Relaxed structures from a DFT study of a Ga vacancy near the interface of pseudomorphic Al0.5Ga0.5N on GaN(0001)

They can include metastable forms and reference structures, such as a clean host or a free molecule. Learned potentials proposed many of the starting structures, and made any amorphous part.

A periodic cell (Al40Ga119N160, charge +4, net moment 1 μB), relaxed in r2SCAN:
319
Lattice="12.7344 0 0 0 11.0283 0 0 0 25.6158" pbc="T T T"
N 3.169 1.825 0.69
N 6.351 1.826 0.731
N 9.534 1.827 0.687
N 12.723 1.827 0.738
N 1.577 4.587 0.686
N 4.763 4.587 0.737
N 7.94 4.584 0.687
N 11.129 4.586 0.738
N 3.171 7.342 0.701
N 6.348 7.341 0.686
N 9.535 7.344 0.737
N 12.721 7.34 0.684
N 1.586 10.094 0.714
N 4.749 10.091 0.663
N 7.942 10.1 0.733
N 11.126 10.098 0.691
Ga 1.584 0.908 1.372
Ga 4.754 0.899 1.358
Ga 7.952 0.913 1.374
Ga 11.121 0.907 1.365
Ga 3.161 3.661 1.367
Ga 6.362 3.667 1.377
Ga 9.53 3.662 1.363
Ga 12.725 3.67 1.375
Ga 1.573 6.421 1.36
Ga 4.764 6.429 1.372
Ga 7.939 6.418 1.365
Ga 11.133 6.426 1.375
Ga 3.174 9.18 1.369
Ga 6.342 9.18 1.359
Ga 9.541 9.185 1.377
Ga 12.715 9.178 1.358
N 1.585 0.91 3.312
N 4.763 0.907 3.303
N 7.95 0.914 3.314
N 11.131 0.913 3.309
N 3.172 3.668 3.309
N 6.357 3.67 3.315
N 9.538 3.67 3.306
N 12.728 3.671 3.315
N 1.583 6.428 3.303
N 4.764 6.43 3.31
N 7.945 6.427 3.308
N 11.136 6.43 3.314
N 3.175 9.182 3.308
N 6.352 9.184 3.303
N 9.542 9.186 3.316
N 12.725 9.184 3.303
Ga 6.355 1.83 3.949
Ga 12.726 1.831 3.95
Ga 4.765 4.59 3.95
Ga 11.132 4.589 3.948
Ga 9.541 7.346 3.949
Ga 7.947 10.103 3.949
Ga 3.175 1.83 3.953
Ga 9.542 1.834 3.952
Ga 1.583 4.591 3.953
Ga 7.95 4.589 3.953
Ga 3.173 7.347 3.954
Ga 6.357 7.348 3.953
Ga 12.727 7.349 3.953
Ga 1.582 10.101 3.952
Ga 4.765 10.102 3.955
Ga 11.135 10.104 3.952
N 3.179 1.835 5.905
N 6.359 1.835 5.901
N 9.546 1.837 5.901
N 12.732 1.836 5.902
N 1.587 4.597 5.904
N 4.769 4.596 5.902
N 7.954 4.594 5.902
N 11.138 4.593 5.899
N 3.178 7.353 5.906
N 6.36 7.352 5.905
N 9.546 7.35 5.899
N 12.732 7.352 5.905
N 1.589 10.106 5.905
N 4.768 10.107 5.906
N 7.951 10.106 5.901
N 11.14 10.107 5.903
Ga 1.586 0.916 6.537
Ga 4.77 0.916 6.537
Ga 7.954 0.918 6.529
Ga 11.139 0.919 6.53
Ga 3.179 3.675 6.53
Ga 6.362 3.675 6.53
Ga 9.547 3.675 6.531
Ga 12.729 3.675 6.531
Ga 1.589 6.433 6.538
Ga 4.769 6.433 6.537
Ga 7.955 6.432 6.529
Ga 11.138 6.431 6.53
Ga 3.178 9.189 6.541
Ga 6.361 9.191 6.536
Ga 9.546 9.188 6.529
Ga 12.731 9.19 6.537
N 1.59 0.918 8.504
N 4.774 0.918 8.5
N 7.96 0.923 8.489
N 11.143 0.923 8.489
N -0.001 3.68 8.491
N 3.183 3.679 8.489
N 6.366 3.68 8.49
N 9.553 3.68 8.488
N 1.595 6.438 8.501
N 4.771 6.438 8.503
N 7.96 6.437 8.487
N 11.143 6.436 8.491
N 0.004 9.195 8.501
N 3.182 9.193 8.51
N 6.363 9.196 8.499
N 9.551 9.193 8.489
Ga 3.184 1.845 9.11
Ga 6.37 1.842 9.108
Ga 9.553 1.844 9.109
Ga 12.73 1.844 9.113
Ga 1.592 4.596 9.109
Ga 4.774 4.594 9.11
Ga 7.962 4.599 9.106
Ga 11.142 4.598 9.115
Ga 3.182 7.357 9.127
Ga 6.373 7.355 9.107
Ga 9.552 7.355 9.111
Ga 12.732 7.355 9.11
Ga 1.591 10.111 9.128
Ga 4.774 10.113 9.124
Ga 7.962 10.115 9.107
Ga 11.141 10.116 9.108
N 6.373 1.844 11.076
N 9.559 1.848 11.073
N 12.733 1.85 11.083
N 3.189 1.853 11.079
N 1.597 4.602 11.076
N 4.777 4.596 11.081
N 7.969 4.603 11.07
N 11.147 4.602 11.085
N 0.003 7.359 11.077
N 3.186 7.365 11.124
N 6.38 7.359 11.073
N 9.558 7.359 11.079
N 1.598 10.113 11.126
N 4.774 10.116 11.117
N 7.965 10.118 11.075
N 11.148 10.122 11.074
Ga 1.593 0.947 11.682
Ga 4.781 0.946 11.691
Ga 7.97 0.929 11.685
Ga 11.143 0.929 11.7
Ga 0.004 3.689 11.697
Ga 3.182 3.689 11.703
Ga 6.381 3.684 11.682
Ga 9.555 3.682 11.699
Ga 1.579 6.43 11.691
Ga 4.799 6.431 11.675
Ga 7.972 6.435 11.694
Ga 11.146 6.439 11.695
Ga 3.189 9.2 11.713
Ga 6.387 9.192 11.685
Ga 9.557 9.198 11.684
Ga 12.719 9.189 11.692
N 6.418 3.706 13.65
N 4.838 6.446 13.648
N 4.758 0.939 13.674
N 8.004 0.95 13.653
N 11.122 0.915 13.684
N 1.624 0.975 13.656
N 0.041 3.715 13.673
N 3.153 3.679 13.694
N 9.532 3.67 13.68
N 1.555 6.415 13.682
N 7.947 6.424 13.673
N 11.188 6.464 13.668
N 6.367 9.182 13.666
N 9.592 9.217 13.652
N 12.689 9.173 13.683
N 3.222 9.22 13.859
Al 3.193 1.863 14.244
Ga 6.396 1.862 14.247
Al 9.561 1.855 14.242
Ga 4.798 4.584 14.242
Al 7.978 4.608 14.239
Ga 3.199 7.261 14.185
Al 6.399 7.362 14.223
Ga 9.564 7.363 14.249
Ga 7.987 10.127 14.244
Al 11.133 10.127 14.241
Ga 1.508 10.175 14.193
Al 4.867 10.17 14.192
Ga 12.727 1.87 14.26
Al 1.594 4.607 14.268
Ga 11.146 4.608 14.259
Al 0.005 7.357 14.257
N 7.94 4.591 16.148
N 6.361 7.352 16.13
Al 3.197 9.209 16.061
N 4.793 10.129 16.132
N 3.159 1.838 16.159
N 9.529 1.835 16.151
N 0.043 1.884 16.24
N 6.411 1.87 16.224
N 1.579 4.636 16.207
N 4.818 4.616 16.215
N 11.183 4.627 16.234
N 0.004 7.346 16.19
N 3.245 7.369 16.221
N 9.602 7.382 16.225
N 1.611 10.149 16.224
N 8.004 10.14 16.22
N 11.119 10.11 16.151
Al 4.814 6.443 16.718
Ga 6.39 9.191 16.744
Al 1.603 0.945 16.761
Ga 4.784 0.947 16.753
Al 7.978 0.934 16.765
Ga 11.141 0.939 16.774
Al 0.012 3.711 16.788
Ga 3.192 3.693 16.784
Al 6.39 3.693 16.762
Ga 9.554 3.685 16.78
Ga 7.977 6.437 16.766
Al 11.156 6.441 16.774
Ga 1.637 6.494 16.806
Al 9.564 9.201 16.761
Ga 12.72 9.204 16.759
N 5.029 6.332 18.599
N 4.748 0.92 18.734
N 8.001 0.942 18.675
N 1.628 0.955 18.673
N 6.415 3.702 18.672
N 0.055 3.751 18.694
N 7.951 6.421 18.744
N 11.188 6.457 18.678
N 6.363 9.17 18.727
N 9.586 9.207 18.668
N 12.658 9.186 18.744
N 11.114 0.921 18.751
N 3.152 3.662 18.766
N 9.525 3.668 18.753
N 1.667 6.535 18.951
Al 3.183 1.839 19.335
Ga 6.42 1.882 19.315
Al 9.546 1.855 19.323
Ga 12.701 1.907 19.33
Ga 4.788 4.556 19.323
Al 7.968 4.602 19.318
Ga 11.137 4.609 19.338
Al 6.424 7.367 19.322
Ga 9.56 7.361 19.32
Ga 8.023 10.13 19.319
Al 11.075 10.139 19.323
Al 1.61 4.556 19.391
Al 12.627 7.403 19.372
Ga 1.269 10.3 19.417
Al 5.108 10.293 19.41
N 2.54 7.47 19.551
N 2.724 7.449 20.814
N 3.133 1.808 21.216
N 9.496 1.809 21.212
N 1.531 4.52 21.249
N 7.905 4.564 21.212
N 6.327 7.33 21.201
N 12.611 7.337 21.232
N 4.715 10.062 21.171
N 11.077 10.088 21.209
N 0.006 1.849 21.28
N 6.384 1.821 21.271
N 4.802 4.562 21.277
N 11.154 4.607 21.294
N 9.559 7.371 21.278
N 7.965 10.113 21.275
N 1.567 10.155 21.269
Al 3.135 9.261 21.786
Ga 4.744 0.934 21.892
Al 7.959 0.906 21.875
Ga 11.104 0.91 21.881
Al 1.569 0.962 21.897
Ga 3.158 3.646 21.907
Al 6.393 3.622 21.875
Al 12.691 3.649 21.896
Ga 9.527 3.653 21.879
Al 5.058 6.245 21.95
Ga 1.401 6.328 21.886
Ga 7.987 6.402 21.881
Al 11.084 6.416 21.894
Ga 6.367 9.164 21.899
Al 9.533 9.186 21.88
Ga 12.65 9.176 21.912
N 4.792 6.439 23.738
N 3.197 9.167 23.654
N 1.611 0.925 23.762
N 4.72 0.875 23.814
N 7.977 0.927 23.755
N 11.09 0.889 23.821
N 3.135 3.637 23.832
N 9.496 3.645 23.821
N 0.014 3.682 23.769
N 6.384 3.68 23.753
N 1.537 6.4 23.791
N 7.901 6.402 23.816
N 11.153 6.441 23.767
N 6.313 9.158 23.816
N 9.567 9.201 23.758
N 12.677 9.161 23.828
Al 3.161 1.815 24.432
Ga 6.362 1.819 24.42
Al 9.53 1.827 24.421
Ga 12.715 1.827 24.427
Al 1.567 4.568 24.426
Ga 4.763 4.554 24.436
Al 7.941 4.577 24.422
Ga 11.124 4.584 24.424
Ga 3.159 7.341 24.391
Al 6.362 7.349 24.434
Al 12.699 7.34 24.426
Ga 9.538 7.35 24.425
Ga 1.577 10.096 24.401
Al 4.747 10.083 24.398
Ga 7.954 10.109 24.42
Al 11.112 10.104 24.428

A periodic cell (Al40Ga119N160, charge +4, net moment 1 μB), relaxed in r2SCAN:
319
Lattice="12.7344 0 0 0 11.0283 0 0 0 25.6158" pbc="T T T"
N 0.001 1.823 0.734
N 3.179 1.822 0.689
N 6.363 1.823 0.733
N 9.546 1.823 0.686
N 1.588 4.585 0.678
N 4.773 4.587 0.722
N 7.953 4.581 0.685
N 11.142 4.583 0.731
N 0.001 7.335 0.674
N 3.182 7.34 0.708
N 6.355 7.334 0.669
N 9.549 7.34 0.73
N 1.599 10.09 0.71
N 4.76 10.087 0.661
N 7.955 10.096 0.731
N 11.139 10.094 0.686
Ga 6.353 9.171 1.348
Ga 1.595 0.904 1.368
Ga 4.766 0.895 1.355
Ga 7.962 0.909 1.372
Ga 11.133 0.903 1.361
Ga 0.003 3.667 1.369
Ga 3.175 3.661 1.357
Ga 6.369 3.667 1.368
Ga 9.542 3.66 1.357
Ga 1.584 6.417 1.356
Ga 4.777 6.424 1.367
Ga 7.947 6.417 1.353
Ga 11.146 6.423 1.367
Ga 3.186 9.176 1.369
Ga 9.553 9.18 1.371
Ga 12.728 9.172 1.351
N 1.591 0.907 3.31
N 4.769 0.905 3.302
N 7.956 0.912 3.313
N 11.138 0.91 3.307
N 0 3.669 3.311
N 3.178 3.666 3.303
N 6.363 3.669 3.31
N 9.545 3.668 3.304
N 1.589 6.425 3.302
N 4.771 6.427 3.308
N 7.951 6.426 3.301
N 11.143 6.428 3.31
N 3.182 9.181 3.309
N 6.358 9.18 3.297
N 9.549 9.184 3.312
N 12.732 9.181 3.299
Ga 3.181 1.828 3.948
Ga 6.361 1.829 3.945
Ga 9.548 1.832 3.949
Ga 12.731 1.829 3.946
Ga 1.59 4.589 3.949
Ga 4.771 4.588 3.946
Ga 7.956 4.589 3.946
Ga 11.138 4.587 3.944
Ga 6.363 7.346 3.949
Ga 9.546 7.344 3.943
Ga 12.733 7.346 3.95
Ga 1.588 10.099 3.949
Ga 7.952 10.1 3.945
Ga 11.141 10.101 3.948
Ga 3.179 7.344 3.95
Ga 4.772 10.1 3.952
N 3.18 1.834 5.904
N 6.361 1.835 5.901
N 9.547 1.836 5.902
N 12.733 1.835 5.901
N 1.589 4.595 5.903
N 4.771 4.595 5.901
N 7.955 4.593 5.9
N 11.138 4.592 5.898
N 9.546 7.349 5.898
N 3.179 7.352 5.906
N 6.362 7.351 5.905
N 12.733 7.351 5.905
N 1.59 10.105 5.905
N 4.77 10.105 5.907
N 7.953 10.105 5.901
N 11.141 10.105 5.903
Ga 1.587 0.916 6.534
Ga 4.772 0.916 6.535
Ga 7.955 0.917 6.528
Ga 11.138 0.917 6.528
Ga 3.18 3.674 6.528
Ga 6.364 3.675 6.528
Ga 9.547 3.675 6.53
Ga 12.729 3.675 6.528
Ga 1.589 6.432 6.535
Ga 4.77 6.432 6.535
Ga 7.956 6.431 6.529
Ga 11.137 6.43 6.528
Ga 3.179 9.188 6.539
Ga 6.363 9.189 6.535
Ga 9.546 9.186 6.528
Ga 12.731 9.189 6.535
N 1.587 0.919 8.504
N 4.772 0.918 8.503
N 7.955 0.922 8.492
N 11.137 0.923 8.489
N 3.18 3.679 8.489
N 6.364 3.681 8.492
N 9.546 3.681 8.492
N 12.729 3.681 8.492
N 1.591 6.438 8.503
N 4.768 6.438 8.505
N 7.956 6.436 8.49
N 11.136 6.436 8.492
N 3.179 9.194 8.513
N 6.36 9.195 8.502
N 9.545 9.191 8.493
N 12.733 9.195 8.502
Ga 3.181 1.846 9.108
Ga 6.367 1.844 9.111
Ga 9.547 1.844 9.11
Ga 12.724 1.844 9.109
Ga 1.588 4.595 9.108
Ga 4.771 4.594 9.111
Ga 7.957 4.601 9.113
Ga 11.136 4.599 9.115
Ga 3.179 7.357 9.127
Ga 6.369 7.355 9.109
Ga 9.545 7.354 9.116
Ga 12.726 7.354 9.108
Ga 1.586 10.112 9.125
Ga 4.773 10.112 9.125
Ga 7.957 10.114 9.112
Ga 11.135 10.116 9.108
N 9.549 1.849 11.079
N 3.183 1.856 11.079
N 6.367 1.85 11.083
N 12.721 1.85 11.081
N 1.589 4.6 11.078
N 4.769 4.599 11.084
N 7.957 4.608 11.084
N 11.135 4.604 11.088
N 3.177 7.367 11.129
N 6.371 7.359 11.079
N 9.543 7.358 11.09
N 12.725 7.358 11.078
N 1.588 10.114 11.126
N 4.77 10.116 11.123
N 7.954 10.118 11.085
N 11.136 10.121 11.078
Ga 4.775 0.948 11.69
Ga 7.96 0.93 11.691
Ga 11.133 0.929 11.701
Ga 1.584 0.951 11.675
Ga 3.178 3.691 11.705
Ga 6.369 3.689 11.694
Ga 9.544 3.684 11.705
Ga 12.727 3.688 11.694
Ga 1.567 6.429 11.686
Ga 4.791 6.432 11.679
Ga 7.956 6.44 11.713
Ga 11.134 6.44 11.7
Ga 3.181 9.205 11.708
Ga 6.38 9.187 11.699
Ga 9.547 9.197 11.693
Ga 12.708 9.188 11.689
N 1.612 0.983 13.648
N 4.752 0.943 13.674
N 11.108 0.913 13.687
N 7.989 0.95 13.663
N 0.025 3.716 13.67
N 3.15 3.682 13.7
N 6.397 3.717 13.671
N 9.516 3.673 13.688
N 1.539 6.412 13.678
N 4.821 6.45 13.655
N 7.92 6.433 13.706
N 11.171 6.467 13.677
N 6.354 9.171 13.69
N 9.577 9.214 13.665
N 12.674 9.17 13.684
N 3.209 9.232 13.858
Al 3.185 1.863 14.238
Al 9.549 1.856 14.248
Ga 3.179 7.269 14.167
Al 11.12 10.125 14.246
Ga 1.486 10.185 14.179
Al 4.86 10.178 14.19
Ga 6.384 1.87 14.255
Ga 12.713 1.871 14.257
Al 1.582 4.601 14.258
Ga 4.78 4.602 14.271
Al 7.963 4.612 14.255
Ga 11.132 4.61 14.265
Al 6.363 7.355 14.272
Ga 9.547 7.362 14.268
Al 12.728 7.353 14.259
Ga 7.974 10.127 14.255
Al 3.175 9.231 16.018
N 3.151 1.832 16.15
N 4.778 10.136 16.13
N 9.518 1.836 16.157
N 0.03 1.882 16.235
N 6.397 1.886 16.235
N 1.569 4.616 16.19
N 7.924 4.596 16.163
N 11.172 4.629 16.239
N 0.004 7.336 16.201
N 6.282 7.333 16.219
N 3.202 7.396 16.186
N 9.579 7.373 16.25
N 7.986 10.138 16.233
N 11.109 10.102 16.157
N 1.592 10.161 16.207
N 4.787 4.656 16.275
Al 1.592 0.947 16.753
Ga 4.775 0.95 16.756
Al 7.965 0.941 16.773
Ga 11.132 0.935 16.777
Al -0.001 3.706 16.781
Ga 3.175 3.674 16.784
Al 6.37 3.712 16.777
Ga 9.542 3.688 16.788
Ga 7.942 6.437 16.796
Al 11.153 6.441 16.796
Ga 1.644 6.464 16.778
Al 4.693 6.472 16.795
Ga 6.365 9.201 16.762
Al 9.552 9.199 16.772
Ga 12.719 9.201 16.756
N 4.758 0.928 18.733
N 1.628 0.955 18.664
N 7.994 0.952 18.681
N 0.058 3.746 18.685
N 6.386 3.746 18.682
N 11.242 6.471 18.699
N 6.341 9.173 18.735
N 9.586 9.203 18.673
N 12.696 9.171 18.736
N 11.116 0.912 18.751
N 3.155 3.609 18.754
N 9.518 3.683 18.758
N 7.864 6.437 18.765
N 4.436 6.519 18.849
N 1.906 6.467 18.908
Al 3.186 1.812 19.34
Ga 6.421 1.905 19.328
Al 9.55 1.859 19.328
Ga 12.701 1.904 19.331
Al 7.955 4.616 19.338
Ga 11.148 4.616 19.342
Ga 9.558 7.356 19.332
Ga 8.028 10.131 19.328
Al 11.09 10.12 19.324
Al 1.636 4.516 19.365
Ga 4.746 4.509 19.367
Al 0.032 7.387 19.373
Al 6.33 7.395 19.373
Ga 1.268 10.316 19.42
Al 5.129 10.323 19.434
N 3.185 6.931 19.48
N 3.212 7.204 20.906
N 3.148 1.792 21.216
N 9.515 1.806 21.212
N 1.557 4.524 21.224
N 7.921 4.562 21.219
N 6.327 7.319 21.222
N 12.704 7.318 21.224
N 4.74 10.068 21.182
N 11.109 10.073 21.205
N 0.034 1.836 21.277
N 6.396 1.835 21.277
N 4.808 4.56 21.287
N 11.177 4.599 21.29
N 9.582 7.357 21.279
N 1.618 10.109 21.25
N 7.985 10.113 21.275
Ga 1.528 6.352 21.849
Al 4.83 6.361 21.83
Al 3.187 9.197 21.772
Al 1.598 0.938 21.897
Ga 4.763 0.935 21.904
Al 7.972 0.91 21.878
Ga 11.123 0.903 21.88
Ga 3.173 3.636 21.905
Al 6.393 3.653 21.888
Ga 9.541 3.656 21.88
Al 12.72 3.651 21.888
Ga 7.966 6.404 21.881
Al 11.132 6.412 21.879
Ga 6.39 9.153 21.904
Al 9.555 9.176 21.878
Ga 12.686 9.155 21.906
N 3.217 9.155 23.647
N 4.789 6.44 23.698
N 1.629 0.913 23.758
N 4.736 0.872 23.819
N 7.992 0.924 23.755
N 11.107 0.883 23.817
N 3.148 3.629 23.827
N 9.514 3.642 23.82
N 0.035 3.676 23.76
N 6.399 3.678 23.76
N 1.569 6.397 23.773
N 7.919 6.398 23.816
N 11.177 6.439 23.754
N 6.331 9.153 23.816
N 9.584 9.197 23.754
N 12.698 9.155 23.819
Al 3.177 1.812 24.431
Ga 6.377 1.822 24.421
Al 9.545 1.824 24.418
Ga 12.733 1.822 24.42
Al 1.586 4.568 24.415
Ga 4.779 4.578 24.408
Al 7.955 4.577 24.419
Ga 11.143 4.582 24.415
Ga 3.187 7.329 24.397
Al 6.357 7.329 24.404
Ga 9.553 7.342 24.414
Al 12.726 7.33 24.41
Ga 1.601 10.084 24.395
Al 4.764 10.076 24.394
Ga 7.969 10.103 24.418
Al 11.13 10.097 24.423

A periodic cell (Al40Ga119N160, charge +3), relaxed in r2SCAN:
319
Lattice="12.7344 0 0 0 11.0283 0 0 0 25.6158" pbc="T T T"
N 3.174 1.857 0.689
N 6.359 1.859 0.734
N 9.539 1.852 0.686
N 12.727 1.853 0.733
N 1.58 4.612 0.68
N 4.766 4.623 0.708
N 7.947 4.609 0.684
N 11.134 4.61 0.729
N 3.174 7.368 0.694
N 6.346 7.363 0.664
N 9.541 7.367 0.734
N 12.725 7.362 0.682
N 1.588 10.123 0.723
N 4.761 10.124 0.677
N 7.95 10.126 0.735
N 11.132 10.122 0.689
Ga 6.35 9.2 1.35
Ga 1.589 0.937 1.367
Ga 4.761 0.932 1.357
Ga 7.956 0.94 1.371
Ga 11.126 0.93 1.357
Ga 3.172 3.692 1.353
Ga 6.361 3.7 1.365
Ga 9.534 3.686 1.357
Ga 12.728 3.693 1.369
Ga 1.578 6.446 1.352
Ga 7.938 6.445 1.351
Ga 11.136 6.447 1.369
Ga 4.767 6.455 1.362
Ga 3.18 9.207 1.361
Ga 9.547 9.208 1.372
Ga 12.72 9.203 1.355
N 1.587 0.927 3.309
N 4.765 0.925 3.304
N 7.951 0.929 3.313
N 11.132 0.927 3.304
N 3.175 3.686 3.3
N 6.356 3.689 3.308
N 9.539 3.685 3.304
N 12.73 3.687 3.31
N 1.585 6.442 3.297
N 4.766 6.445 3.303
N 7.944 6.442 3.3
N 11.136 6.443 3.311
N 3.178 9.196 3.304
N 6.355 9.196 3.298
N 9.543 9.2 3.313
N 12.726 9.197 3.301
Ga 3.177 1.848 3.948
Ga 6.357 1.848 3.946
Ga 9.543 1.847 3.949
Ga 12.726 1.845 3.944
Ga 1.586 4.605 3.949
Ga 4.766 4.606 3.948
Ga 7.949 4.605 3.949
Ga 11.133 4.602 3.945
Ga 3.175 7.36 3.949
Ga 6.358 7.361 3.949
Ga 9.539 7.359 3.945
Ga 12.728 7.36 3.947
Ga 1.585 10.116 3.944
Ga 4.768 10.116 3.948
Ga 7.948 10.116 3.946
Ga 11.136 10.118 3.948
N 3.178 1.842 5.9
N 6.359 1.842 5.9
N 9.544 1.84 5.9
N 12.728 1.839 5.896
N 1.587 4.598 5.902
N 4.768 4.6 5.902
N 7.95 4.598 5.903
N 11.136 4.596 5.896
N 3.178 7.353 5.901
N 6.358 7.353 5.902
N 9.541 7.353 5.899
N 12.73 7.353 5.899
N 1.588 10.109 5.897
N 4.769 10.109 5.902
N 7.949 10.11 5.899
N 11.136 10.111 5.898
Ga 1.585 0.92 6.529
Ga 4.769 0.92 6.53
Ga 7.952 0.92 6.53
Ga 11.137 0.92 6.531
Ga 3.179 3.678 6.537
Ga 6.358 3.678 6.537
Ga 9.544 3.677 6.53
Ga 12.727 3.676 6.529
Ga 1.586 6.435 6.536
Ga 4.768 6.435 6.54
Ga 7.95 6.436 6.536
Ga 11.135 6.434 6.529
Ga 3.176 9.19 6.536
Ga 6.36 9.19 6.537
Ga 9.544 9.192 6.53
Ga 12.728 9.192 6.529
N 1.587 0.913 8.489
N 4.769 0.912 8.488
N 7.953 0.914 8.491
N 11.138 0.914 8.487
N 3.182 3.671 8.499
N 6.357 3.672 8.501
N 9.545 3.671 8.486
N 12.728 3.669 8.488
N 1.59 6.43 8.497
N 4.769 6.428 8.506
N 7.949 6.431 8.498
N 11.137 6.428 8.487
N 3.178 9.181 8.5
N 6.362 9.181 8.499
N 9.546 9.187 8.489
N 12.729 9.186 8.485
Ga 3.178 1.828 9.114
Ga 6.36 1.828 9.115
Ga 9.548 1.833 9.112
Ga 12.728 1.83 9.116
Ga 1.584 4.588 9.11
Ga 4.768 4.592 9.131
Ga 7.958 4.589 9.111
Ga 11.137 4.589 9.113
Ga 3.179 7.344 9.131
Ga 6.36 7.346 9.131
Ga 9.547 7.348 9.113
Ga 12.727 7.35 9.111
Ga 1.583 10.103 9.115
Ga 4.771 10.105 9.115
Ga 7.956 10.104 9.115
Ga 11.14 10.105 9.114
N 3.18 1.819 11.079
N 6.36 1.82 11.082
N 9.552 1.828 11.074
N 12.73 1.821 11.081
N 1.585 4.58 11.072
N 4.768 4.589 11.12
N 7.961 4.584 11.074
N 11.137 4.583 11.077
N 3.183 7.335 11.118
N 6.357 7.34 11.119
N 9.547 7.342 11.078
N 12.729 7.346 11.071
N 1.584 10.095 11.079
N 4.773 10.101 11.079
N 7.956 10.097 11.082
N 11.145 10.099 11.077
Ga 1.584 0.901 11.703
Ga 4.769 0.905 11.713
Ga 7.963 0.91 11.692
Ga 11.139 0.905 11.708
Ga 3.161 3.651 11.693
Ga 6.379 3.656 11.683
Ga 9.552 3.662 11.704
Ga 12.726 3.659 11.695
Ga 1.569 6.412 11.694
Ga 4.77 6.423 11.73
Ga 7.968 6.416 11.698
Ga 11.141 6.421 11.692
Ga 3.178 9.193 11.692
Ga 6.363 9.195 11.705
Ga 9.554 9.181 11.695
Ga 12.73 9.178 11.713
N 1.615 0.905 13.672
N 4.742 0.878 13.699
N 7.997 0.926 13.657
N 11.112 0.884 13.683
N 3.131 3.618 13.673
N 9.521 3.644 13.68
N 0.024 3.67 13.656
N 6.414 3.662 13.651
N 1.533 6.387 13.666
N 7.944 6.398 13.676
N 11.172 6.432 13.653
N 3.21 9.207 13.659
N 6.339 9.18 13.689
N 9.588 9.194 13.659
N 12.71 9.156 13.693
N 4.801 6.431 13.839
Al 9.56 1.827 14.249
Ga 4.769 4.475 14.196
Al 7.97 4.577 14.245
Ga 3.081 7.377 14.219
Al 6.437 7.38 14.209
Al 3.17 1.8 14.255
Ga 6.376 1.804 14.258
Ga 12.731 1.819 14.269
Al 1.574 4.571 14.252
Ga 11.144 4.578 14.262
Ga 9.57 7.341 14.259
Al 12.719 7.334 14.26
Ga 1.589 10.09 14.293
Al 4.768 10.091 14.272
Ga 7.98 10.108 14.257
Al 11.15 10.097 14.255
N 1.555 4.544 16.143
Al 4.763 6.406 16.096
N 6.36 7.339 16.147
N 12.698 7.315 16.149
N 0.039 1.819 16.238
N 3.146 1.786 16.161
N 6.394 1.838 16.234
N 9.524 1.81 16.153
N 4.796 4.564 16.216
N 7.922 4.565 16.153
N 11.175 4.593 16.231
N 3.185 7.333 16.217
N 9.581 7.357 16.229
N 4.728 10.05 16.203
N 7.997 10.121 16.231
N 11.121 10.074 16.159
N 1.661 10.067 16.294
Al 1.596 0.877 16.796
Ga 4.763 0.901 16.779
Al 7.974 0.919 16.771
Ga 11.137 0.896 16.791
Al 0.002 3.648 16.789
Ga 3.146 3.644 16.758
Al 6.375 3.665 16.758
Ga 9.551 3.66 16.786
Ga 7.966 6.412 16.763
Al 11.153 6.417 16.783
Al 3.209 9.093 16.834
Ga 6.378 9.192 16.77
Al 9.567 9.181 16.777
Ga 12.727 9.15 16.797
Ga 1.564 6.387 16.865
N 1.629 0.869 18.7
N 8.005 0.964 18.675
N 0.018 3.637 18.689
N 3.114 3.609 18.737
N 6.393 3.709 18.67
N 1.435 6.327 18.735
N 7.913 6.418 18.736
N 11.147 6.442 18.683
N 6.372 9.225 18.75
N 9.589 9.208 18.683
N 4.738 0.902 18.755
N 11.099 0.883 18.758
N 9.504 3.666 18.754
N 12.7 9.148 18.769
N 3.29 9.042 18.888
Al 3.141 1.779 19.332
Ga 6.4 1.817 19.326
Ga 12.725 1.811 19.324
Al 9.562 1.853 19.325
Al 1.545 4.607 19.293
Al 7.961 4.602 19.329
Ga 11.155 4.59 19.312
Al 0.009 7.308 19.293
Ga 9.602 7.364 19.321
Al 11.143 10.101 19.328
Ga 8.037 10.175 19.331
Ga 4.742 4.246 19.396
Al 6.669 7.56 19.424
Ga 1.543 10.075 19.384
Al 4.862 10.168 19.374
N 3.662 7.831 19.554
N 3.523 7.747 20.823
N 3.14 1.843 21.221
N 9.514 1.835 21.215
N 1.534 4.553 21.207
N 7.921 4.602 21.213
N 4.788 4.652 21.24
N 6.376 7.376 21.209
N 12.659 7.357 21.209
N 11.101 10.095 21.22
N 4.788 10.186 21.237
N 0.012 1.853 21.287
N 6.405 1.905 21.277
N 11.165 4.629 21.284
N 9.564 7.395 21.281
N 1.588 10.171 21.313
N 7.998 10.161 21.286
Al 4.845 6.465 21.778
Ga 11.118 0.916 21.875
Al 1.57 0.964 21.886
Ga 4.781 0.997 21.895
Al 7.971 0.956 21.878
Al 12.689 3.648 21.866
Ga 3.135 3.68 21.892
Al 6.4 3.708 21.88
Ga 9.541 3.679 21.87
Ga 1.277 6.275 21.92
Ga 7.983 6.429 21.897
Al 11.094 6.445 21.868
Al 9.555 9.215 21.879
Ga 12.7 9.206 21.893
Ga 6.379 9.259 21.909
Al 3.194 9.395 21.857
N 4.78 6.496 23.655
N 3.218 9.23 23.713
N 4.735 0.93 23.828
N 11.097 0.916 23.823
N 1.623 0.964 23.765
N 7.982 0.965 23.76
N 0.025 3.714 23.751
N 3.143 3.68 23.817
N 6.387 3.73 23.75
N 9.503 3.676 23.818
N 1.548 6.433 23.787
N 7.911 6.433 23.824
N 11.165 6.472 23.752
N 6.33 9.196 23.826
N 9.576 9.23 23.762
N 12.689 9.189 23.829
Al 3.173 1.854 24.424
Ga 6.368 1.868 24.419
Al 9.54 1.856 24.416
Ga 12.725 1.855 24.414
Al 1.576 4.59 24.422
Ga 4.768 4.632 24.39
Al 7.949 4.611 24.419
Ga 11.134 4.614 24.409
Ga 3.183 7.387 24.377
Al 6.35 7.375 24.395
Ga 9.545 7.38 24.418
Al 12.699 7.382 24.423
Ga 1.582 10.136 24.405
Al 4.77 10.136 24.413
Ga 7.967 10.141 24.419
Al 11.125 10.13 24.421
